Relaxed structures: Fm-3m Pt(111) on Cmcm BaPdS2(110)

16 cells of Pt(111) on 3 of BaPdS2(110), with [10-1] along [001]; the film is strained by +0.7% and −1.7% in the plane and +0.9% along its normal. The learned potential PET-MAD placed the film on the substrate, for up to three pairs of terminations. DFT then relaxed up to 6 Å on each side of the interface, with the rest of the substrate held and the rest of the film rigid, and the same atoms of each slab alone.

The interface (Ba24Pd24Pt96S48), relaxed in r2SCAN+rVV10:
192
Lattice="5.6048 0 0 0 18.9562 0 0 0 48" pbc="T T F"
S 4.204 4.353 6.747
S 4.204 10.671 6.747
S 4.204 16.99 6.747
Ba 4.206 1.13 6.957
Ba 4.206 7.449 6.957
Ba 4.206 13.768 6.957
S 1.404 6.271 7.778
S 1.404 12.589 7.778
S 1.404 18.908 7.778
Pd 0.011 4.503 8.623
Pd 2.798 4.508 8.628
Pd 0.011 10.822 8.623
Pd 2.798 10.827 8.628
Pd 0.011 17.14 8.623
Pd 2.798 17.145 8.628
S 4.206 2.796 9.496
S 4.206 9.114 9.496
S 4.206 15.433 9.496
S 1.402 4.587 10.575
S 1.402 10.906 10.575
S 1.402 17.225 10.575
Ba 1.404 1.384 10.679
Ba 1.404 7.703 10.679
Ba 1.404 14.021 10.679
Ba 4.204 4.122 12.384
Ba 4.204 10.44 12.384
Ba 4.204 16.759 12.384
S 4.204 0.945 12.474
S 4.204 7.264 12.474
S 4.204 13.582 12.474
S 1.401 2.681 13.577
S 1.401 8.999 13.577
S 1.401 15.318 13.577
Pd 0 0.95 14.383
Pd 2.802 0.95 14.383
Pd 0 7.269 14.383
Pd 2.802 7.269 14.383
Pd 0 13.588 14.383
Pd 2.802 13.588 14.383
S 4.204 5.538 15.19
S 4.204 11.857 15.19
S 4.204 18.176 15.19
S 1.401 0.955 16.293
S 1.401 7.274 16.293
S 1.401 13.592 16.293
Ba 1.401 4.097 16.383
Ba 1.401 10.416 16.383
Ba 1.401 16.735 16.383
Ba 4.204 0.487 18.104
Ba 4.204 6.806 18.104
Ba 4.204 13.125 18.104
S 4.204 3.629 18.194
S 4.204 9.948 18.194
S 4.204 16.267 18.194
S 1.401 5.365 19.297
S 1.401 11.684 19.297
S 1.401 18.003 19.297
Pd 0 3.634 20.103
Pd 2.802 3.634 20.103
Pd 0 9.953 20.103
Pd 2.802 9.953 20.103
Pd 0 16.272 20.103
Pd 2.802 16.272 20.103
S 4.204 1.904 20.91
S 4.204 8.223 20.91
S 4.204 14.541 20.91
S 1.401 3.639 22.013
S 1.401 9.958 22.013
S 1.401 16.277 22.013
Ba 1.401 0.463 22.103
Ba 1.401 6.781 22.103
Ba 1.401 13.1 22.103
Ba 4.163 3.203 23.671
Ba 4.362 9.498 23.711
Ba 3.969 15.819 23.781
S 3.905 18.951 24.092
S 4.72 6.284 24.268
S 3.851 12.561 24.311
S 1.049 14.646 24.809
S 1.098 1.968 24.856
S 1.905 8.308 24.998
Pd 2.442 0.423 26.057
Pd 5.227 0.479 26.068
Pd 0.627 6.703 26.213
Pd 3.431 6.814 26.236
Pd 2.413 13.248 26.208
Pd 5.221 13.263 26.196
Ba 1.014 16.658 27.037
Ba 2.097 3.779 27.091
Ba 1.046 10.29 27.164
S 3.816 17.772 27.157
S 4.87 5.24 27.394
S 3.807 11.919 27.526
S 0.954 1.036 27.912
S 2.113 6.982 28.142
S 0.971 13.783 28.063
Pt 3.724 17.311 29.45
Pt 5 5.41 29.707
Pt 2.348 14.924 29.668
Pt 5.096 14.91 29.665
Pt 2.304 0.699 29.821
Pt 5.089 0.715 29.799
Pt 3.645 7.835 29.762
Pt 0.754 7.872 29.792
Pt 3.697 12.511 29.769
Pt 0.826 3.047 29.93
Pt 3.663 3.042 29.853
Pt 2.205 5.391 29.853
Pt 5.015 10.165 29.884
Pt 0.892 12.434 29.894
Pt 2.278 10.142 29.97
Pt 0.901 17.286 29.972
Pt 3.694 15.738 31.871
Pt 3.681 1.454 32.102
Pt 2.262 3.872 32.128
Pt 0.835 6.217 32.136
Pt 3.668 6.217 32.117
Pt 5.049 8.566 32.103
Pt 2.306 13.361 32.114
Pt 5.059 13.363 32.114
Pt 0.888 15.672 32.146
Pt 2.306 18.047 32.13
Pt 5.072 18.051 32.124
Pt 0.878 1.456 32.212
Pt 5.061 3.862 32.153
Pt 2.251 8.57 32.202
Pt 0.854 10.994 32.168
Pt 3.671 10.981 32.207
Pt 2.285 2.276 34.407
Pt 5.07 2.269 34.418
Pt 0.87 4.637 34.42
Pt 3.672 4.648 34.4
Pt 2.265 7.008 34.425
Pt 5.071 7.017 34.408
Pt 0.856 9.393 34.417
Pt 3.676 9.383 34.429
Pt 2.27 11.769 34.428
Pt 5.073 11.781 34.427
Pt 0.874 14.129 34.405
Pt 3.675 14.147 34.373
Pt 2.293 16.477 34.388
Pt 5.059 16.478 34.38
Pt 0.877 18.835 34.435
Pt 3.678 18.86 34.394
Pt 2.273 0.702 36.673
Pt 5.076 0.702 36.673
Pt 0.872 3.071 36.673
Pt 3.675 3.071 36.673
Pt 2.273 5.441 36.673
Pt 5.076 5.441 36.673
Pt 0.872 7.81 36.673
Pt 3.675 7.81 36.673
Pt 2.273 10.18 36.673
Pt 5.076 10.18 36.673
Pt 0.872 12.549 36.673
Pt 3.675 12.549 36.673
Pt 2.273 14.919 36.673
Pt 5.076 14.919 36.673
Pt 0.872 17.288 36.673
Pt 3.675 17.288 36.673
Pt 0.875 1.485 38.94
Pt 3.677 1.485 38.94
Pt 2.276 3.854 38.94
Pt 5.079 3.854 38.94
Pt 0.875 6.224 38.94
Pt 3.677 6.224 38.94
Pt 2.276 8.593 38.94
Pt 5.079 8.593 38.94
Pt 0.875 10.963 38.94
Pt 3.677 10.963 38.94
Pt 2.276 13.332 38.94
Pt 5.079 13.332 38.94
Pt 0.875 15.702 38.94
Pt 3.677 15.702 38.94
Pt 2.276 18.072 38.94
Pt 5.079 18.072 38.94
Pt 2.278 2.272 41.246
Pt 5.08 2.272 41.246
Pt 0.877 4.642 41.246
Pt 3.679 4.642 41.246
Pt 2.278 7.011 41.246
Pt 5.08 7.011 41.246
Pt 0.877 9.381 41.246
Pt 3.679 9.381 41.246
Pt 2.278 11.75 41.246
Pt 5.08 11.75 41.246
Pt 0.877 14.12 41.246
Pt 3.679 14.12 41.246
Pt 2.278 16.489 41.246
Pt 5.08 16.489 41.246
Pt 0.877 18.859 41.246
Pt 3.679 18.859 41.246

The strained slab of Fm-3m Pt(111) alone (Pt96), relaxed in r2SCAN+rVV10:
96
Lattice="5.6048 0 0 0 18.9562 0 0 0 25.6" pbc="T T F"
Pt 2.269 0.682 7.108
Pt 5.072 0.682 7.108
Pt 0.868 3.052 7.108
Pt 3.67 3.052 7.108
Pt 2.269 5.421 7.108
Pt 5.071 5.421 7.108
Pt 0.868 7.791 7.108
Pt 3.67 7.791 7.108
Pt 2.269 10.161 7.108
Pt 5.072 10.161 7.108
Pt 0.868 12.53 7.108
Pt 3.671 12.53 7.108
Pt 2.269 14.9 7.107
Pt 5.072 14.9 7.107
Pt 0.868 17.269 7.108
Pt 3.67 17.269 7.107
Pt 0.87 1.451 9.412
Pt 3.672 1.451 9.412
Pt 2.272 3.821 9.412
Pt 5.074 3.821 9.412
Pt 0.87 6.19 9.412
Pt 3.673 6.19 9.412
Pt 2.271 8.56 9.412
Pt 5.074 8.56 9.413
Pt 0.87 10.93 9.412
Pt 3.673 10.93 9.413
Pt 2.272 13.299 9.412
Pt 5.074 13.299 9.412
Pt 0.87 15.668 9.412
Pt 3.673 15.668 9.412
Pt 2.271 18.038 9.412
Pt 5.073 18.038 9.412
Pt 2.273 2.247 11.678
Pt 5.076 2.247 11.678
Pt 0.872 4.617 11.678
Pt 3.675 4.617 11.678
Pt 2.274 6.986 11.678
Pt 5.076 6.986 11.678
Pt 0.873 9.356 11.678
Pt 3.675 9.356 11.678
Pt 2.274 11.726 11.678
Pt 5.076 11.726 11.678
Pt 0.872 14.095 11.678
Pt 3.675 14.095 11.678
Pt 2.274 16.464 11.678
Pt 5.076 16.465 11.678
Pt 0.872 18.834 11.678
Pt 3.675 18.834 11.678
Pt 2.276 0.666 13.933
Pt 5.079 0.666 13.933
Pt 0.875 3.035 13.933
Pt 3.677 3.035 13.933
Pt 2.276 5.405 13.933
Pt 5.079 5.405 13.933
Pt 0.875 7.774 13.933
Pt 3.677 7.774 13.933
Pt 2.276 10.144 13.933
Pt 5.079 10.144 13.933
Pt 0.875 12.513 13.933
Pt 3.677 12.513 13.933
Pt 2.276 14.883 13.933
Pt 5.079 14.883 13.933
Pt 0.875 17.252 13.933
Pt 3.677 17.252 13.933
Pt 0.878 1.449 16.2
Pt 3.68 1.449 16.2
Pt 2.279 3.818 16.2
Pt 5.081 3.818 16.2
Pt 0.878 6.188 16.2
Pt 3.68 6.188 16.2
Pt 2.279 8.557 16.2
Pt 5.081 8.557 16.2
Pt 0.878 10.927 16.2
Pt 3.68 10.927 16.2
Pt 2.279 13.296 16.2
Pt 5.081 13.296 16.2
Pt 0.878 15.666 16.2
Pt 3.68 15.666 16.2
Pt 2.279 18.035 16.2
Pt 5.081 18.035 16.2
Pt 2.281 2.236 18.506
Pt 5.083 2.236 18.506
Pt 0.88 4.606 18.506
Pt 3.682 4.606 18.506
Pt 2.281 6.975 18.506
Pt 5.083 6.975 18.506
Pt 0.88 9.345 18.506
Pt 3.682 9.345 18.506
Pt 2.281 11.714 18.506
Pt 5.083 11.714 18.506
Pt 0.88 14.084 18.506
Pt 3.682 14.084 18.506
Pt 2.281 16.453 18.506
Pt 5.083 16.453 18.506
Pt 0.88 18.823 18.506
Pt 3.682 18.823 18.506
